Relaxed structures from a DFT study of Mg on Zr's site in ZrO2 (P21/c)

They can include metastable forms, forms that only their symmetry keeps from distorting, and reference structures, such as a clean host or a free molecule. Many lattices were held, and may come from another functional. Learned potentials proposed many of the starting structures, and made any amorphous part.

A supercell with the defect (1 Mg, 96 O and 47 Zr atoms, charge -1, net moment 1 μB), relaxed in HSE06:
144
Lattice="-4.2917 -10.4497 -5.2508 4.2917 -10.4497 5.2508 -11.1685 5.2249 5.2802" pbc="T T T"
Zr -3.4 -10.244 -3.759
O -4.957 -9.124 -2.738
O -4.515 -11.8 -2.456
O -4.49 -6.58 -2.5
O -2.614 -14.774 -1.83
O -7.777 -9.568 -1.831
O -2.617 -9.547 -1.841
O -2.592 -4.245 -1.846
Zr -6.062 -10.668 -1.511
Zr -6.076 -5.48 -1.531
Zr -3.813 -13.292 -1.078
Zr -8.976 -8.07 -1.084
Zr -3.809 -8.068 -1.101
O -2.097 -17.387 -0.785
O -7.258 -12.166 -0.792
O -2.117 -12.154 -0.778
O -7.26 -6.96 -0.782
O -12.406 -6.934 -0.764
O -2.117 -6.917 -0.782
O -0.194 -19.622 -0.1
O -5.379 -14.406 -0.114
O -0.233 -14.4 -0.12
O -10.532 -9.184 -0.104
O -5.384 -9.185 -0.117
O -0.226 -9.167 -0.13
O -10.522 -3.958 -0.103
O -5.398 -3.967 -0.122
O -0.255 -3.946 -0.124
O -10.075 -6.501 0.146
O -4.932 -6.495 0.132
O -4.939 -11.72 0.15
O -3.047 -13.965 0.803
O -8.199 -8.742 0.803
O -3.055 -8.736 0.794
O -13.325 -3.537 0.811
O -8.2 -3.505 0.814
O -3.044 -3.51 0.764
Zr -1.317 -18.101 1.081
Zr -6.505 -12.85 1.116
Zr -1.339 -12.83 1.098
Zr -11.656 -7.615 1.125
Zr -6.492 -7.615 1.116
Zr -1.334 -7.622 1.104
Zr -11.654 -2.388 1.123
Zr -6.502 -2.381 1.124
Zr -1.282 -2.405 1.15
Zr -4.243 -15.462 1.538
Zr 0.912 -15.444 1.515
Zr -4.255 -10.228 1.539
Zr -9.403 -5.005 1.546
Zr -4.23 -4.998 1.533
Zr 0.929 -5.004 1.521
Zr -4.247 0.225 1.527
Zr -9.403 -10.229 1.552
Zr 0.946 -10.23 1.556
O -2.533 -16.583 1.84
O -2.552 -11.352 1.843
O -7.687 -6.121 1.843
O -2.535 -6.128 1.847
O -7.696 -0.888 1.847
O -2.526 -0.904 1.787
O -7.691 -11.352 1.854
O -12.835 -6.127 1.872
O -5.802 -14.33 2.516
O -0.667 -14.35 2.51
O -10.962 -9.097 2.53
O -5.816 -9.103 2.514
O -0.706 -9.118 2.496
O -10.958 -3.878 2.526
O -5.801 -3.879 2.508
O -0.644 -3.89 2.516
O -5.812 1.347 2.516
O -5.35 -17.02 2.771
O -10.507 -11.769 2.782
O -5.364 -11.792 2.776
O -0.23 -11.817 2.754
O -10.504 -6.558 2.776
O -5.357 -6.567 2.761
O -0.205 -6.577 2.752
O -10.519 -1.334 2.78
O -5.368 -1.338 2.761
O -8.609 -14.767 3.434
O -3.481 -14.787 3.435
O -3.493 -9.558 3.431
O -8.629 -9.545 3.43
O 1.625 -9.526 3.398
O -8.627 -4.323 3.43
O -3.468 -4.321 3.415
O -8.644 0.917 3.433
Zr -6.921 -15.897 3.744
Zr -1.774 -10.661 3.725
Zr -1.766 -5.462 3.74
Zr -6.921 -5.45 3.743
Zr -6.946 -0.209 3.743
Zr -12.07 -10.675 3.762
Zr -6.93 -10.678 3.757
Zr -12.077 -5.441 3.754
Zr -12.07 -0.215 3.759
Zr 0.392 -13.324 4.147
Zr 0.494 -8.088 4.141
Zr -9.85 -13.314 4.179
Zr -4.675 -13.283 4.169
Zr -9.824 -8.053 4.18
Zr -4.69 -8.06 4.171
Zr -9.827 -2.837 4.176
Zr -4.679 -2.839 4.167
Zr -9.871 2.458 4.168
O -8.127 -12.155 4.498
O -2.958 -12.169 4.475
O 2.174 -12.071 4.46
O -8.116 -6.937 4.473
O -2.972 -6.943 4.47
O -8.122 -1.707 4.476
O -6.236 -9.19 5.147
O -1.092 -9.192 5.14
O -6.244 -3.958 5.135
O -10.934 -11.707 5.404
O -5.787 -11.725 5.404
O -0.618 -11.732 5.377
O -10.954 -6.496 5.4
O -5.791 -6.493 5.383
O -0.652 -6.484 5.393
O -10.941 -1.261 5.403
O -5.787 -1.271 5.395
O -10.882 3.852 5.513
O -3.91 -3.515 6.046
O -9.06 -8.753 6.05
O -3.911 -8.731 6.056
O 1.233 -8.727 6.058
O -9.052 -3.51 6.054
O -9.049 1.691 6.063
Zr -7.364 -7.573 6.411
Zr -2.203 -7.609 6.366
Zr -7.339 -2.391 6.38
Zr -5.119 -10.208 6.804
Zr -5.134 -5.019 6.823
O -8.565 -11.35 7.132
O -8.583 -6.158 7.096
O -3.383 -6.116 7.103
O -8.549 -0.905 7.12
O -6.692 -9.1 7.784
O -6.634 -3.83 7.754
O -6.177 -6.559 8.004
Mg -7.78 -5.263 8.864
